Relaxed crystal structures

Y4FeTaO10 (Pmc21), relaxed in r2SCAN+U:
{"group": "Pmc2_1", "cell": {"a": 18.506, "b": 3.62, "c": 6.32}, "sites": [["Y", "4c", 0.1568, 0.2491, 0], ["Y", "4c", 0.3184, 0.2503, 0.3341], ["Fe", "2a", 0, 0.2419, 0.6643], ["Ta", "2b", 0.5, 0.25, 0.7068], ["O", "2a", 0, 0.2425, 0.9987], ["O", "2b", 0.5, 0.2499, 0.3578], ["O", "4c", 0.0976, 0.2511, 0.6671], ["O", "4c", 0.1982, 0.2503, 0.3329], ["O", "4c", 0.2914, 0.2497, 0.0012], ["O", "4c", 0.3993, 0.2505, 0.6659]]}

Y4FeTaO10 (Pm), relaxed in r2SCAN+U:
{"group": "Pm", "cell": {"a": 6.321, "b": 7.38, "c": 17.964, "beta": 90.27}, "sites": [["Y", "2c", 0, 0.2497, 0], ["Y", "2c", 0.6478, 0.2491, 0.3279], ["Y", "2c", 0.3074, 0.2515, 0.6602], ["Y", "1a", 0.4959, 0, 0.9804], ["Y", "1b", 0.4725, 0.5, 0.0034], ["Y", "1a", 0.8583, 0, 0.1634], ["Y", "1b", 0.7807, 0.5, 0.1609], ["Y", "1a", 0.1784, 0, 0.8229], ["Y", "1b", 0.1039, 0.5, 0.8231], ["Y", "1a", 0.1357, 0, 0.3433], ["Y", "1b", 0.1367, 0.5, 0.3461], ["Y", "1a", 0.8157, 0, 0.6391], ["Y", "1b", 0.8073, 0.5, 0.6548], ["Ta", "2c", 0.3177, 0.2497, 0.1651], ["Ta", "2c", 0.6435, 0.2519, 0.8203], ["Fe", "2c", -0.0356, 0.2515, 0.4891], ["Fe", "1a", 0.4687, 0, 0.4875], ["Fe", "1b", 0.4713, 0.5, 0.4898], ["O", "2c", 0.2835, 0.2809, 0.2721], ["O", "2c", 0.0188, 0.2827, 0.1351], ["O", "2c", 0.6166, 0.2156, 0.1855], ["O", "2c", 0.3505, 0.2195, 0.0527], ["O", "2c", 0.5982, 0.2852, 0.9259], ["O", "2c", 0.3414, 0.283, 0.7936], ["O", "2c", 0.9399, 0.2168, 0.8425], ["O", "2c", 0.6676, 0.2205, 0.7074], ["O", "2c", -0.0285, 0.2487, 0.3844], ["O", "2c", -0.0203, 0.2572, 0.5937], ["O", "1a", 0.2298, 0, 0.1805], ["O", "1a", 0.5563, 0, 0.8403], ["O", "1b", 0.4065, 0.5, 0.1398], ["O", "1b", 0.7339, 0.5, 0.7938], ["O", "1a", 0.8123, 0, 0.0374], ["O", "1b", 0.802, 0.5, 0.0372], ["O", "1a", 0.1646, 0, 0.9452], ["O", "1b", 0.154, 0.5, 0.9471], ["O", "1a", 0.8332, 0, 0.2843], ["O", "1b", 0.8168, 0.5, 0.2816], ["O", "1a", 0.1344, 0, 0.7002], ["O", "1b", 0.1239, 0.5, 0.6994], ["O", "1a", 0.4758, 0, 0.3778], ["O", "1b", 0.485, 0.5, 0.3841], ["O", "1a", 0.4677, 0, 0.5938], ["O", "1b", 0.4783, 0.5, 0.5989], ["O", "2c", 0.6435, 0.2445, 0.4838], ["O", "1a", 0.1416, 0, 0.479], ["O", "1b", 0.149, 0.5, 0.4797]]}

Y15Fe4ScTa4O40 (Pm), relaxed in r2SCAN+U:
{"group": "Pm", "cell": {"a": 6.301, "b": 7.355, "c": 17.937, "beta": 90.21}, "sites": [["Y", "2c", 0, 0.25, 0], ["Y", "2c", 0.647, 0.249, 0.3294], ["Y", "2c", 0.3073, 0.2482, 0.6592], ["Y", "1a", 0.4955, 0, 0.9808], ["Y", "1b", 0.472, 0.5, 0.0038], ["Y", "1a", 0.8575, 0, 0.1641], ["Y", "1b", 0.7797, 0.5, 0.1618], ["Y", "1a", 0.1786, 0, 0.823], ["Y", "1b", 0.1061, 0.5, 0.8221], ["Y", "1a", 0.1369, 0, 0.3446], ["Y", "1b", 0.1336, 0.5, 0.3482], ["Sc", "1a", 0.8192, 0, 0.6471], ["Y", "1b", 0.8071, 0.5, 0.6546], ["Ta", "2c", 0.3164, 0.2501, 0.1661], ["Ta", "2c", 0.6454, 0.2509, 0.8199], ["Fe", "2c", -0.0396, 0.2482, 0.4917], ["Fe", "1a", 0.4719, 0, 0.4894], ["Fe", "1b", 0.4713, 0.5, 0.4905], ["O", "2c", 0.2805, 0.2807, 0.2731], ["O", "2c", 0.0176, 0.283, 0.1356], ["O", "2c", 0.6157, 0.2156, 0.1867], ["O", "2c", 0.3498, 0.2194, 0.0531], ["O", "2c", 0.5968, 0.2865, 0.9253], ["O", "2c", 0.3431, 0.2823, 0.7911], ["O", "2c", 0.9421, 0.2194, 0.8436], ["O", "2c", 0.6761, 0.208, 0.7085], ["O", "2c", -0.0294, 0.2471, 0.3868], ["O", "2c", -0.0313, 0.2419, 0.5963], ["O", "1a", 0.2289, 0, 0.181], ["O", "1a", 0.5553, 0, 0.8417], ["O", "1b", 0.4066, 0.5, 0.1402], ["O", "1b", 0.7329, 0.5, 0.7903], ["O", "1a", 0.812, 0, 0.0377], ["O", "1b", 0.8021, 0.5, 0.0375], ["O", "1a", 0.1641, 0, 0.945], ["O", "1b", 0.1546, 0.5, 0.9463], ["O", "1a", 0.8342, 0, 0.2851], ["O", "1b", 0.8163, 0.5, 0.2829], ["O", "1a", 0.124, 0, 0.7002], ["O", "1b", 0.1246, 0.5, 0.6973], ["O", "1a", 0.4781, 0, 0.379], ["O", "1b", 0.4792, 0.5, 0.3845], ["O", "1a", 0.4859, 0, 0.5961], ["O", "1b", 0.4788, 0.5, 0.6007], ["O", "2c", 0.639, 0.2503, 0.4835], ["O", "1a", 0.1497, 0, 0.481], ["O", "1b", 0.143, 0.5, 0.4841]]}

Lu4FeSbO10 (Pm), relaxed in r2SCAN+U:
{"group": "Pm", "cell": {"a": 6.222, "b": 7.24, "c": 17.795, "beta": 90.14}, "sites": [["Lu", "2c", 0, 0.25, 0], ["Lu", "2c", 0.657, 0.2492, 0.3257], ["Lu", "2c", 0.3117, 0.2515, 0.6628], ["Lu", "1a", 0.5015, 0, 0.9818], ["Lu", "1b", 0.4804, 0.5, 0.0036], ["Lu", "1a", 0.8606, 0, 0.1639], ["Lu", "1b", 0.7883, 0.5, 0.1618], ["Lu", "1a", 0.1816, 0, 0.8257], ["Lu", "1b", 0.1121, 0.5, 0.8256], ["Lu", "1a", 0.1445, 0, 0.3419], ["Lu", "1b", 0.1464, 0.5, 0.3467], ["Lu", "1a", 0.8245, 0, 0.6411], ["Lu", "1b", 0.817, 0.5, 0.6565], ["Sb", "2c", 0.3227, 0.2491, 0.1649], ["Sb", "2c", 0.6502, 0.251, 0.8215], ["Fe", "2c", 0.974, 0.2514, 0.4901], ["Fe", "1a", 0.4772, 0, 0.4889], ["Fe", "1b", 0.4834, 0.5, 0.4915], ["O", "2c", 0.2934, 0.2829, 0.2741], ["O", "2c", 0.0227, 0.2823, 0.1358], ["O", "2c", 0.6256, 0.217, 0.1872], ["O", "2c", 0.3566, 0.218, 0.0538], ["O", "2c", 0.6115, 0.283, 0.9302], ["O", "2c", 0.3479, 0.2836, 0.7962], ["O", "2c", 0.9509, 0.219, 0.8448], ["O", "2c", 0.6765, 0.217, 0.7103], ["O", "2c", 0.9781, 0.248, 0.3842], ["O", "2c", 0.9881, 0.2573, 0.597], ["O", "1a", 0.2245, 0, 0.1868], ["O", "1a", 0.5533, 0, 0.8461], ["O", "1b", 0.4187, 0.5, 0.138], ["O", "1b", 0.7462, 0.5, 0.7931], ["O", "1a", 0.8155, 0, 0.0392], ["O", "1b", 0.8076, 0.5, 0.039], ["O", "1a", 0.1694, 0, 0.9468], ["O", "1b", 0.1618, 0.5, 0.9482], ["O", "1a", 0.8418, 0, 0.2839], ["O", "1b", 0.8294, 0.5, 0.2808], ["O", "1a", 0.1385, 0, 0.7037], ["O", "1b", 0.1304, 0.5, 0.7027], ["O", "1a", 0.4856, 0, 0.3778], ["O", "1b", 0.4964, 0.5, 0.3843], ["O", "1a", 0.4745, 0, 0.5976], ["O", "1b", 0.4853, 0.5, 0.6038], ["O", "2c", 0.6513, 0.2461, 0.4878], ["O", "1a", 0.15, 0, 0.4801], ["O", "1b", 0.1571, 0.5, 0.4803]]}

FeSc4SbO10 (Pm), relaxed in r2SCAN+U:
{"group": "Pm", "cell": {"a": 6.012, "b": 6.985, "c": 17.405, "beta": 90.01}, "sites": [["Sc", "2c", 0, 0.2497, 0], ["Sc", "2c", 0.6582, 0.2505, 0.318], ["Sc", "2c", 0.3017, 0.2505, 0.6651], ["Sc", "1a", 0.4931, 0, 0.9809], ["Sc", "1b", 0.4796, 0.5, 0.0009], ["Sc", "1a", 0.8549, 0, 0.1616], ["Sc", "1b", 0.7858, 0.5, 0.1572], ["Sc", "1a", 0.1734, 0, 0.8269], ["Sc", "1b", 0.1087, 0.5, 0.8251], ["Sc", "1a", 0.1357, 0, 0.3411], ["Sc", "1b", 0.1471, 0.5, 0.3439], ["Sc", "1a", 0.8206, 0, 0.6443], ["Sc", "1b", 0.814, 0.5, 0.6575], ["Sb", "2c", 0.3177, 0.2497, 0.1629], ["Sb", "2c", 0.645, 0.251, 0.8213], ["Fe", "2c", 0.9706, 0.2515, 0.4888], ["Fe", "1a", 0.4742, 0, 0.4876], ["Fe", "1b", 0.4824, 0.5, 0.491], ["O", "2c", 0.2922, 0.2913, 0.2732], ["O", "2c", 0.0112, 0.2851, 0.1314], ["O", "2c", 0.6281, 0.2121, 0.1859], ["O", "2c", 0.3501, 0.2137, 0.0502], ["O", "2c", 0.6017, 0.2854, 0.9314], ["O", "2c", 0.3361, 0.2887, 0.7943], ["O", "2c", 0.9529, 0.2171, 0.8467], ["O", "2c", 0.6718, 0.2125, 0.7086], ["O", "2c", 0.9701, 0.2513, 0.3789], ["O", "2c", 0.9872, 0.253, 0.5988], ["O", "1a", 0.208, 0, 0.1879], ["O", "1a", 0.5351, 0, 0.8483], ["O", "1b", 0.427, 0.5, 0.132], ["O", "1b", 0.753, 0.5, 0.7904], ["O", "1a", 0.8129, 0, 0.0372], ["O", "1b", 0.7996, 0.5, 0.0371], ["O", "1a", 0.1692, 0, 0.9452], ["O", "1b", 0.1573, 0.5, 0.9476], ["O", "1a", 0.8477, 0, 0.2796], ["O", "1b", 0.8245, 0.5, 0.2733], ["O", "1a", 0.1319, 0, 0.7073], ["O", "1b", 0.1161, 0.5, 0.7033], ["O", "1a", 0.4813, 0, 0.3703], ["O", "1b", 0.4988, 0.5, 0.3801], ["O", "1a", 0.4623, 0, 0.5997], ["O", "1b", 0.48, 0.5, 0.6089], ["O", "2c", 0.646, 0.2462, 0.4896], ["O", "1a", 0.1444, 0, 0.4751], ["O", "1b", 0.1533, 0.5, 0.4776]]}

Tm4FeSbO10 (Pm), relaxed in r2SCAN+U:
{"group": "Pm", "cell": {"a": 6.237, "b": 7.257, "c": 17.779, "beta": 96.81}, "sites": [["Tm", "2c", 0, 0.2492, 0], ["Tm", "2c", 0.7873, 0.2499, 0.3338], ["Tm", "2c", 0.891, 0.2505, 0.6503], ["Tm", "1a", 0.5083, 0, 0.9923], ["Tm", "1b", 0.4971, 0.5, 0.0131], ["Tm", "1a", 0.9337, 0, 0.1716], ["Tm", "1b", 0.8633, 0.5, 0.1708], ["Tm", "1a", 0.1466, 0, 0.8284], ["Tm", "1b", 0.0682, 0.5, 0.831], ["Tm", "1a", 0.2783, 0, 0.3451], ["Tm", "1b", 0.2808, 0.5, 0.3592], ["Tm", "1a", 0.3908, 0, 0.6503], ["Tm", "1b", 0.3886, 0.5, 0.6853], ["Sb", "2c", 0.3958, 0.2493, 0.1756], ["Sb", "2c", 0.6134, 0.2491, 0.8321], ["Fe", "2c", 0.1694, 0.2558, 0.5055], ["Fe", "1a", 0.6672, 0, 0.5001], ["Fe", "1b", 0.6628, 0.5, 0.5048], ["O", "2c", 0.4071, 0.2824, 0.2872], ["O", "2c", 0.0876, 0.2806, 0.1499], ["O", "2c", 0.7066, 0.2175, 0.1996], ["O", "2c", 0.3952, 0.2177, 0.065], ["O", "2c", 0.6267, 0.2779, 0.9437], ["O", "2c", 0.309, 0.2959, 0.8106], ["O", "2c", 0.9231, 0.2176, 0.8547], ["O", "2c", 0.6076, 0.2098, 0.7217], ["O", "2c", 0.1273, 0.2385, 0.3983], ["O", "2c", 0.2334, 0.269, 0.613], ["O", "1a", 0.3091, 0, 0.2025], ["O", "1a", 0.5176, 0, 0.8566], ["O", "1b", 0.484, 0.5, 0.1497], ["O", "1b", 0.688, 0.5, 0.806], ["O", "1a", 0.8473, 0, 0.0481], ["O", "1b", 0.8384, 0.5, 0.0494], ["O", "1a", 0.1692, 0, 0.9537], ["O", "1b", 0.1607, 0.5, 0.9568], ["O", "1a", 0.9535, 0, 0.294], ["O", "1b", 0.9463, 0.5, 0.2934], ["O", "1a", 0.0759, 0, 0.7051], ["O", "1b", 0.0384, 0.5, 0.7074], ["O", "1a", 0.6344, 0, 0.3921], ["O", "1b", 0.6505, 0.5, 0.3975], ["O", "1a", 0.7044, 0, 0.6048], ["O", "1b", 0.6659, 0.5, 0.6118], ["O", "2c", 0.8496, 0.255, 0.5147], ["O", "1a", 0.3402, 0, 0.5089], ["O", "1b", 0.3303, 0.5, 0.4894]]}

FeIn4SbO10 (Pm), relaxed in r2SCAN+U:
{"group": "Pm", "cell": {"a": 6.066, "b": 7.169, "c": 17.983, "beta": 96.71}, "sites": [["In", "2c", 0, 0.2461, 0], ["In", "2c", 0.7618, 0.2507, 0.3204], ["In", "2c", 0.8793, 0.2499, 0.6587], ["In", "1a", 0.5085, 0, 0.9863], ["In", "1b", 0.4803, 0.5, -0.013], ["In", "1a", 0.9197, 0, 0.163], ["In", "1b", 0.8447, 0.5, 0.1569], ["In", "1a", 0.1395, 0, 0.8222], ["In", "1b", 0.0691, 0.5, 0.8221], ["In", "1a", 0.2638, 0, 0.3407], ["In", "1b", 0.2572, 0.5, 0.3353], ["In", "1a", 0.3733, 0, 0.6497], ["In", "1b", 0.3632, 0.5, 0.6407], ["Sb", "2c", 0.383, 0.2506, 0.1598], ["Sb", "2c", 0.6032, 0.2511, 0.818], ["Fe", "2c", 0.1351, 0.2492, 0.4898], ["Fe", "1a", 0.6471, 0, 0.4899], ["Fe", "1b", 0.6438, 0.5, 0.4894], ["O", "2c", 0.3838, 0.2743, 0.2707], ["O", "2c", 0.0699, 0.29, 0.1315], ["O", "2c", 0.6967, 0.2137, 0.1852], ["O", "2c", 0.3874, 0.2295, 0.0475], ["O", "2c", 0.6741, 0.2168, 0.929], ["O", "2c", 0.3067, 0.2896, 0.8391], ["O", "2c", 0.9027, 0.2143, 0.7971], ["O", "2c", 0.5422, 0.2771, 0.7056], ["O", "2c", 0.1091, 0.2578, 0.383], ["O", "2c", 0.1864, 0.2478, 0.5961], ["O", "1a", 0.2863, 0, 0.1731], ["O", "1a", 0.496, 0, 0.7972], ["O", "1b", 0.4761, 0.5, 0.1421], ["O", "1b", 0.7126, 0.5, 0.8398], ["O", "1a", 0.849, 0, 0.0466], ["O", "1b", 0.8, 0.5, 0.0355], ["O", "1a", 0.1521, 0, 0.9413], ["O", "1b", 0.1389, 0.5, 0.951], ["O", "1a", 0.948, 0, 0.2821], ["O", "1b", 0.9134, 0.5, 0.2748], ["O", "1a", 0.08, 0, 0.6997], ["O", "1b", 0.0605, 0.5, 0.7022], ["O", "1a", 0.6107, 0, 0.3726], ["O", "1b", 0.6166, 0.5, 0.3802], ["O", "1a", 0.6824, 0, 0.6041], ["O", "1b", 0.6962, 0.5, 0.597], ["O", "2c", 0.8078, 0.2402, 0.4888], ["O", "1a", 0.3178, 0, 0.4828], ["O", "1b", 0.3163, 0.5, 0.4917]]}

Lu4FeVO10 (P1), relaxed in r2SCAN+U:
{"group": "P1", "cell": {"a": 6.108, "b": 7.152, "c": 17.77, "alpha": 90.11, "beta": 96.64, "gamma": 90.08}, "sites": [["Lu", "1a", 0, 0, 0], ["Lu", "1a", 0.0011, 0.5017, 0.0015], ["Lu", "1a", 0.034, 0.7482, 0.8199], ["Lu", "1a", 0.0784, 0.0005, 0.3384], ["Lu", "1a", 0.0804, 0.4984, 0.3381], ["Lu", "1a", 0.1172, 0.2484, 0.8182], ["Lu", "1a", 0.1911, 0.996, 0.6607], ["Lu", "1a", 0.192, 0.4982, 0.6603], ["Lu", "1a", 0.47, 0.7511, 0.9962], ["Lu", "1a", 0.4857, 0.2499, 0.974], ["Lu", "1a", 0.5783, 0.2447, 0.3025], ["Lu", "1a", 0.5824, 0.7449, 0.3371], ["Lu", "1a", 0.6851, 0.7477, 0.653], ["Lu", "1a", 0.6878, 0.2489, 0.6341], ["Lu", "1a", 0.8335, 0.7492, 0.1592], ["Lu", "1a", 0.9254, 0.25, 0.1571], ["Fe", "1a", 0.296, 0.7467, 0.488], ["Fe", "1a", 0.3019, 0.2471, 0.4848], ["Fe", "1a", 0.7943, 0.0021, 0.4854], ["Fe", "1a", 0.7945, 0.4951, 0.485], ["V", "1a", 0.373, 0.478, 0.159], ["V", "1a", 0.3802, 0.9759, 0.1577], ["V", "1a", 0.574, 0.0237, 0.8185], ["V", "1a", 0.5826, 0.5255, 0.8163], ["O", "1a", 0.02, 0.7467, 0.6993], ["O", "1a", 0.0269, 0.2474, 0.6974], ["O", "1a", 0.0652, 0.532, 0.1331], ["O", "1a", 0.0669, 0.9705, 0.1334], ["O", "1a", 0.1237, 0.0064, 0.4717], ["O", "1a", 0.1253, 0.7489, 0.9423], ["O", "1a", 0.127, 0.4989, 0.4723], ["O", "1a", 0.1337, 0.2517, 0.9398], ["O", "1a", 0.2658, 0.7512, 0.3808], ["O", "1a", 0.2722, 0.965, 0.795], ["O", "1a", 0.2734, 0.5282, 0.7943], ["O", "1a", 0.304, 0.2501, 0.3751], ["O", "1a", 0.3061, 0.2489, 0.173], ["O", "1a", 0.3167, 0.2472, 0.5914], ["O", "1a", 0.3349, 0.7508, 0.595], ["O", "1a", 0.3585, 0.025, 0.0465], ["O", "1a", 0.3604, 0.475, 0.0474], ["O", "1a", 0.3606, 0.9634, 0.2596], ["O", "1a", 0.3666, 0.5354, 0.2604], ["O", "1a", 0.4524, 0.7489, 0.1375], ["O", "1a", 0.5002, 0.2512, 0.8366], ["O", "1a", 0.5564, 0.4758, 0.7025], ["O", "1a", 0.5584, 0.0254, 0.7056], ["O", "1a", 0.5777, 0.5346, 0.9189], ["O", "1a", 0.5777, 0.9673, 0.9197], ["O", "1a", 0.6348, 0.7433, 0.4742], ["O", "1a", 0.6423, 0.2444, 0.4997], ["O", "1a", 0.6484, 0.7513, 0.7951], ["O", "1a", 0.6552, 0.0512, 0.172], ["O", "1a", 0.6597, 0.4547, 0.1705], ["O", "1a", 0.7346, 0.0176, 0.3741], ["O", "1a", 0.7377, 0.4751, 0.3742], ["O", "1a", 0.809, 0.7515, 0.0367], ["O", "1a", 0.8182, 0.2503, 0.0347], ["O", "1a", 0.8412, 0.9812, 0.5914], ["O", "1a", 0.842, 0.5124, 0.591], ["O", "1a", 0.8614, 0.4573, 0.8261], ["O", "1a", 0.8648, 0.0345, 0.8284], ["O", "1a", 0.8937, 0.7485, 0.2808], ["O", "1a", 0.9325, 0.249, 0.2773]]}

Tm4FeVO10 (P1), relaxed in r2SCAN+U:
{"group": "P1", "cell": {"a": 6.12, "b": 7.171, "c": 17.714, "alpha": 90.07, "beta": 96.75, "gamma": 90.06}, "sites": [["Tm", "1a", 0, 0, 0], ["Tm", "1a", 0.0026, 0.5017, 0.002], ["Tm", "1a", 0.0391, 0.7485, 0.8214], ["Tm", "1a", 0.0823, -0.0004, 0.3401], ["Tm", "1a", 0.0836, 0.4974, 0.3399], ["Tm", "1a", 0.1215, 0.2488, 0.8199], ["Tm", "1a", 0.1958, 0.9968, 0.6617], ["Tm", "1a", 0.1968, 0.4989, 0.6613], ["Tm", "1a", 0.4737, 0.7512, 0.9982], ["Tm", "1a", 0.4897, 0.2503, 0.9755], ["Tm", "1a", 0.581, 0.245, 0.3027], ["Tm", "1a", 0.5851, 0.7458, 0.3384], ["Tm", "1a", 0.6914, 0.7485, 0.6539], ["Tm", "1a", 0.6936, 0.2499, 0.6355], ["Tm", "1a", 0.8385, 0.7489, 0.1608], ["Tm", "1a", 0.9298, 0.2496, 0.1589], ["Fe", "1a", 0.3087, 0.7485, 0.4898], ["Fe", "1a", 0.3134, 0.248, 0.4865], ["Fe", "1a", 0.8043, 0.0021, 0.4865], ["Fe", "1a", 0.8051, 0.4939, 0.4863], ["V", "1a", 0.3763, 0.4777, 0.1601], ["V", "1a", 0.3837, 0.9757, 0.1583], ["V", "1a", 0.5787, 0.0248, 0.8198], ["V", "1a", 0.5875, 0.5265, 0.8171], ["O", "1a", 0.0261, 0.7478, 0.7004], ["O", "1a", 0.0325, 0.2481, 0.6987], ["O", "1a", 0.0686, 0.5307, 0.1345], ["O", "1a", 0.0705, 0.9708, 0.1348], ["O", "1a", 0.1259, 0.003, 0.474], ["O", "1a", 0.1302, 0.749, 0.9443], ["O", "1a", 0.128, 0.4943, 0.4742], ["O", "1a", 0.1385, 0.252, 0.942], ["O", "1a", 0.269, 0.7492, 0.3827], ["O", "1a", 0.2777, 0.9662, 0.7966], ["O", "1a", 0.2785, 0.5282, 0.7955], ["O", "1a", 0.3081, 0.2483, 0.3767], ["O", "1a", 0.3107, 0.2493, 0.1753], ["O", "1a", 0.3232, 0.2468, 0.5935], ["O", "1a", 0.3404, 0.7504, 0.5972], ["O", "1a", 0.3614, 0.0251, 0.0485], ["O", "1a", 0.3639, 0.4752, 0.0493], ["O", "1a", 0.3639, 0.963, 0.2611], ["O", "1a", 0.3694, 0.5353, 0.262], ["O", "1a", 0.4579, 0.7492, 0.1387], ["O", "1a", 0.5051, 0.2511, 0.8384], ["O", "1a", 0.563, 0.4761, 0.7047], ["O", "1a", 0.5652, 0.0267, 0.708], ["O", "1a", 0.5813, 0.5346, 0.9204], ["O", "1a", 0.5829, 0.9686, 0.922], ["O", "1a", 0.6353, 0.7475, 0.4769], ["O", "1a", 0.6446, 0.2481, 0.5015], ["O", "1a", 0.6542, 0.7514, 0.7961], ["O", "1a", 0.6586, 0.0508, 0.1744], ["O", "1a", 0.6632, 0.4543, 0.1732], ["O", "1a", 0.7387, 0.0181, 0.3758], ["O", "1a", 0.7405, 0.4765, 0.3759], ["O", "1a", 0.8137, 0.7512, 0.038], ["O", "1a", 0.8223, 0.2504, 0.0361], ["O", "1a", 0.8457, 0.9837, 0.5932], ["O", "1a", 0.8469, 0.5133, 0.5929], ["O", "1a", 0.8674, 0.4596, 0.8293], ["O", "1a", 0.8707, 0.0336, 0.832], ["O", "1a", 0.8977, 0.7483, 0.2832], ["O", "1a", 0.9355, 0.2485, 0.2796]]}

Lu4FeSbO10 (P21/c), relaxed in r2SCAN+U:
{"group": "P2_1/c", "cell": {"a": 7.293, "b": 11.243, "c": 10.273, "beta": 90.1}, "sites": [["Lu", "4e", 0.1134, 0.2217, 0.1238], ["Lu", "4e", 0.6366, 0.2285, 0.1186], ["Lu", "4e", 0.1174, 0.5627, 0.1333], ["Lu", "4e", 0.6328, 0.5569, 0.1296], ["Fe", "4e", 0.1244, 0.8876, 0.1644], ["Sb", "4e", 0.6246, 0.8863, 0.1695], ["O", "4e", 0.1255, 0.1054, 0.4971], ["O", "4e", 0.6247, 0.105, 0.4934], ["O", "4e", 0.1252, 0.0496, 0.2304], ["O", "4e", 0.6245, 0.0508, 0.2227], ["O", "4e", 0.127, 0.7314, 0.2469], ["O", "4e", 0.6224, 0.7283, 0.2464], ["O", "4e", 0.1256, 0.659, 0.493], ["O", "4e", 0.623, 0.6505, 0.4911], ["O", "4e", 0.1287, 0.3885, 0.2611], ["O", "4e", 0.6215, 0.3899, 0.259]]}
